Relaxed structures: R-3m BaTiF6(11-20) on P-3m1 CaMg2As2(0001)

3 cells of BaTiF6(11-20) on 6 of CaMg2As2(0001), with [0001] along [1-100]; the film is strained by +4.6% and +2.2% in the plane and −1.8% along its normal. The learned potential PET-MAD placed the film on the substrate, for up to three pairs of terminations. DFT then relaxed up to 6 Å on each side of the interface, with the rest of the substrate held and the rest of the film rigid, and the same atoms of each slab alone.

The interface (36 As, 15 Ba, 18 Ca, 90 F, 36 Mg and 15 Ti atoms), relaxed in r2SCAN+rVV10:
210
Lattice="0 7.5092 0 -13.0063 0 0 0 0 51.2" pbc="T T F"
Mg -10.841 1.256 6.615
Mg -6.506 1.256 6.615
Mg -2.171 1.256 6.615
Mg -8.674 5.011 6.615
Mg -4.338 5.011 6.615
Mg -0.003 5.011 6.615
As -8.673 2.506 7.234
As -4.337 2.506 7.234
As -0.002 2.506 7.234
As -10.84 6.261 7.234
As -6.505 6.261 7.234
As -2.17 6.261 7.234
Ca -13.003 0.004 9.068
Ca -8.667 0.004 9.068
Ca -4.332 0.004 9.068
Ca -10.835 3.759 9.068
Ca -6.5 3.759 9.068
Ca -2.164 3.759 9.068
As -10.838 1.251 10.816
As -6.503 1.251 10.816
As -2.167 1.251 10.816
As -8.671 5.006 10.816
As -4.335 5.006 10.816
As 0 5.006 10.816
Mg -8.671 2.503 11.634
Mg -4.335 2.503 11.634
Mg 0 2.503 11.634
Mg -10.839 6.258 11.634
Mg -6.503 6.258 11.634
Mg -2.168 6.258 11.634
Mg -10.839 1.252 13.536
Mg -6.503 1.252 13.536
Mg -2.168 1.252 13.536
Mg -8.671 5.006 13.536
Mg -4.335 5.006 13.536
Mg 0 5.006 13.536
As -8.671 2.503 14.355
As -4.335 2.503 14.355
As 0 2.503 14.355
As -10.839 6.258 14.355
As -6.503 6.258 14.355
As -2.168 6.258 14.355
Ca -8.671 0 16.135
Ca -4.335 0 16.135
Ca 0 0 16.135
Ca -10.839 3.755 16.135
Ca -6.503 3.755 16.135
Ca -2.168 3.755 16.135
As -10.839 1.252 17.915
As -6.503 1.252 17.915
As -2.168 1.252 17.915
As -8.671 5.006 17.915
As -4.335 5.006 17.915
As 0 5.006 17.915
Mg -8.671 2.503 18.733
Mg -4.335 2.503 18.733
Mg 0 2.503 18.733
Mg -10.839 6.258 18.733
Mg -6.503 6.258 18.733
Mg -2.168 6.258 18.733
Mg -10.839 1.252 20.636
Mg -6.503 1.252 20.636
Mg -2.168 1.252 20.636
Mg -8.671 5.006 20.636
Mg -4.335 5.006 20.636
Mg 0 5.006 20.636
As -8.672 2.496 21.431
As -4.325 2.492 21.431
As -0.007 2.492 21.447
As -10.845 6.263 21.43
As -6.504 6.262 21.416
As -2.161 6.27 21.453
Ca -8.678 0.003 23.237
Ca -6.463 3.719 23.162
Ca -10.897 3.761 23.221
Ca -2.159 3.754 23.23
Ca -4.388 0.032 23.253
Ca -12.95 7.498 23.286
As -8.702 4.993 24.719
As -4.357 5.01 24.774
As -0.011 4.999 25.02
As -10.799 1.31 25.113
As -2.175 1.276 25.137
As -6.463 1.166 25.159
Mg -8.588 2.562 25.535
Mg -2.232 6.23 25.576
Mg -6.555 6.084 25.651
Mg -0.008 2.538 25.843
Mg -10.838 6.216 25.904
Mg -4.348 2.712 26.014
F -2.918 3.05 27.394
F -2.344 6.792 27.406
F -5.583 3.181 27.52
F -10.145 5.221 27.596
F -6.848 5.628 27.571
F -11.717 7.123 27.609
F -0.4 2.279 27.797
Ti -2.2 1.248 28.04
F -4.017 0.902 28.251
F -7.895 3.143 28.602
F -9.4 0.075 28.794
Ba -6.512 0.52 28.916
Ba -10.768 2.603 28.927
Ti -6.329 4.25 28.859
F -4.763 5.236 28.955
Ti -10.808 6.317 29.014
Ba -1.938 4.884 29.063
F -12.179 4.988 29.101
F -1.246 0.211 29.281
F -2.382 2.366 29.645
F -5.69 2.991 30.106
F -7.154 5.338 30.113
F -11.589 0.022 30.196
F -9.858 5.222 30.175
F -4.95 0.12 31.125
F -9.325 2.578 31.128
F -12.261 2.831 31.107
F -7.837 0.325 31.181
F -3.456 5.23 31.248
F -0.618 5.298 31.282
F -2.713 0.098 32.369
F -7.081 2.609 32.422
F -1.439 2.937 32.4
F -11.352 5.053 32.433
F -5.735 5.366 32.442
Ba -12.963 0.269 32.479
F -10.086 0.36 32.455
Ti -8.583 1.477 32.48
Ba -4.222 2.715 32.454
Ti -12.893 4.011 32.477
Ba -8.529 5.239 32.502
Ti -4.231 6.478 32.455
F -4.973 0.126 33.757
F -7.82 0.348 33.756
F -9.308 2.629 33.757
F -12.156 2.851 33.756
F -0.637 5.132 33.757
F -3.485 5.354 33.756
F -11.481 0.121 34.775
F -1.326 0.344 34.772
F -2.81 2.624 34.775
F -5.661 2.847 34.772
F -7.146 5.127 34.775
F -9.997 5.351 34.772
F -9.271 0.15 36.065
Ba -6.396 0.233 36.068
F -3.529 0.317 36.076
Ti -2.064 1.486 36.07
Ba -10.732 2.736 36.068
F -0.6 2.653 36.065
F -7.864 2.82 36.076
Ti -6.4 3.989 36.07
F -4.935 5.157 36.065
Ba -2.061 5.239 36.068
F -12.2 5.323 36.076
Ti -10.735 6.492 36.07
F -11.476 0.126 37.366
F -1.317 0.348 37.364
F -2.805 2.629 37.366
F -5.652 2.851 37.364
F -7.14 5.132 37.366
F -9.988 5.354 37.364
F -4.978 0.121 38.383
F -7.829 0.344 38.381
F -9.313 2.624 38.383
F -12.165 2.847 38.381
F -0.642 5.127 38.383
F -3.494 5.351 38.381
Ba -12.899 0.233 39.677
F -2.768 0.15 39.674
F -10.032 0.317 39.684
Ti -8.567 1.486 39.678
F -7.103 2.653 39.674
Ba -4.229 2.736 39.677
F -1.361 2.82 39.684
Ti -12.903 3.989 39.678
F -11.438 5.157 39.674
Ba -8.564 5.239 39.677
F -5.696 5.323 39.684
Ti -4.232 6.492 39.678
F -5.008 0.106 40.955
F -7.785 0.368 40.954
F -9.344 2.609 40.955
F -12.12 2.871 40.954
F -0.673 5.112 40.955
F -3.449 5.374 40.954
F -11.404 0.136 42.029
F -1.395 0.321 42.029
F -2.733 2.639 42.029
F -5.731 2.824 42.029
F -7.068 5.142 42.029
F -10.066 5.327 42.029
Ba -6.4 0.223 43.209
Ba -10.735 2.726 43.209
Ba -2.064 5.229 43.209
F -3.705 0.522 43.379
Ti -2.064 1.48 43.396
F -0.423 2.439 43.385
F -8.04 3.025 43.379
Ti -6.399 3.983 43.396
F -4.759 4.942 43.385
F -12.376 5.528 43.379
Ti -10.735 6.486 43.396
F -9.094 7.446 43.385
F -1.517 0.184 44.577
F -11.279 0.277 44.576
F -5.852 2.687 44.577
F -2.608 2.78 44.576
F -10.188 5.19 44.577
F -6.944 5.283 44.576

The strained slab of R-3m BaTiF6(11-20) alone (15 Ba, 90 F and 15 Ti atoms), relaxed in r2SCAN+rVV10:
120
Lattice="0 7.5092 0 -13.0063 0 0 0 0 30.24" pbc="T T F"
F -1.535 0.168 6.613
F -11.286 0.283 6.617
F -5.87 2.676 6.611
F -2.606 2.789 6.616
F -10.194 5.182 6.614
F -6.94 5.299 6.618
F -3.716 0.546 7.819
Ti -2.065 1.48 7.782
F -0.415 2.417 7.805
F -8.049 3.052 7.821
Ti -6.398 3.987 7.782
F -4.747 4.921 7.804
F -12.378 5.54 7.822
Ti -10.735 6.488 7.783
F -9.093 7.442 7.806
Ba -6.402 0.232 8.031
Ba -10.735 2.726 8.031
Ba -2.063 5.231 8.031
F -11.392 0.144 9.159
F -1.404 0.315 9.154
F -2.714 2.648 9.159
F -5.737 2.822 9.153
F -7.046 5.155 9.159
F -10.066 5.33 9.156
F -4.989 0.128 10.262
F -7.825 0.341 10.257
F -9.324 2.632 10.263
F -12.16 2.845 10.256
F -0.652 5.136 10.263
F -3.489 5.348 10.257
F -2.74 0.105 11.527
Ba -12.905 0.229 11.454
F -10.063 0.369 11.539
F -7.076 2.608 11.526
Ba -4.232 2.736 11.453
F -1.392 2.872 11.539
F -11.411 5.11 11.526
Ba -8.566 5.235 11.454
F -5.726 5.373 11.541
Ti -8.569 1.486 11.562
Ti -12.903 3.99 11.562
Ti -4.233 6.493 11.562
F -4.973 0.128 12.831
F -7.82 0.349 12.829
F -9.308 2.631 12.831
F -12.155 2.853 12.829
F -0.637 5.134 12.831
F -3.484 5.356 12.829
F -11.481 0.123 13.848
F -1.326 0.346 13.846
F -2.81 2.626 13.848
F -5.661 2.849 13.846
F -7.146 5.129 13.848
F -9.997 5.352 13.846
F -9.271 0.152 15.139
Ba -6.396 0.235 15.142
F -3.528 0.319 15.149
Ti -2.064 1.488 15.143
Ba -10.732 2.738 15.142
F -0.6 2.655 15.139
F -7.864 2.822 15.149
Ti -6.399 3.991 15.143
F -4.935 5.158 15.139
Ba -2.061 5.241 15.142
F -12.199 5.325 15.149
Ti -10.735 6.494 15.143
F -11.476 0.128 16.439
F -1.317 0.349 16.438
F -2.805 2.631 16.439
F -5.652 2.853 16.438
F -7.14 5.134 16.439
F -9.988 5.356 16.438
F -4.978 0.123 17.457
F -7.829 0.346 17.454
F -9.313 2.626 17.457
F -12.164 2.849 17.454
F -0.642 5.129 17.457
F -3.493 5.352 17.454
F -2.767 0.152 18.747
F -7.103 2.655 18.747
F -11.438 5.158 18.747
Ba -12.899 0.235 18.75
F -10.032 0.319 18.758
Ti -8.567 1.488 18.752
Ba -4.228 2.738 18.75
F -1.361 2.822 18.758
Ti -12.903 3.991 18.752
Ba -8.564 5.241 18.75
F -5.696 5.325 18.758
Ti -4.232 6.494 18.752
F -5.008 0.108 20.028
F -7.784 0.37 20.028
F -9.344 2.611 20.028
F -12.12 2.873 20.028
F -0.673 5.114 20.028
F -3.449 5.376 20.028
F -11.403 0.138 21.103
F -1.395 0.323 21.102
F -2.733 2.641 21.103
F -5.73 2.826 21.102
F -7.068 5.144 21.103
F -10.066 5.329 21.102
Ba -6.4 0.225 22.283
Ba -10.735 2.728 22.283
Ba -2.064 5.231 22.283
F -3.704 0.524 22.453
Ti -2.063 1.482 22.469
F -0.423 2.441 22.459
F -8.04 3.027 22.453
Ti -6.399 3.985 22.469
F -4.759 4.944 22.459
F -12.375 5.53 22.453
Ti -10.734 6.488 22.469
F -9.094 7.447 22.459
F -11.279 0.279 23.649
F -2.608 2.782 23.649
F -6.943 5.285 23.649
F -1.516 0.186 23.651
F -5.852 2.689 23.651
F -10.187 5.192 23.651
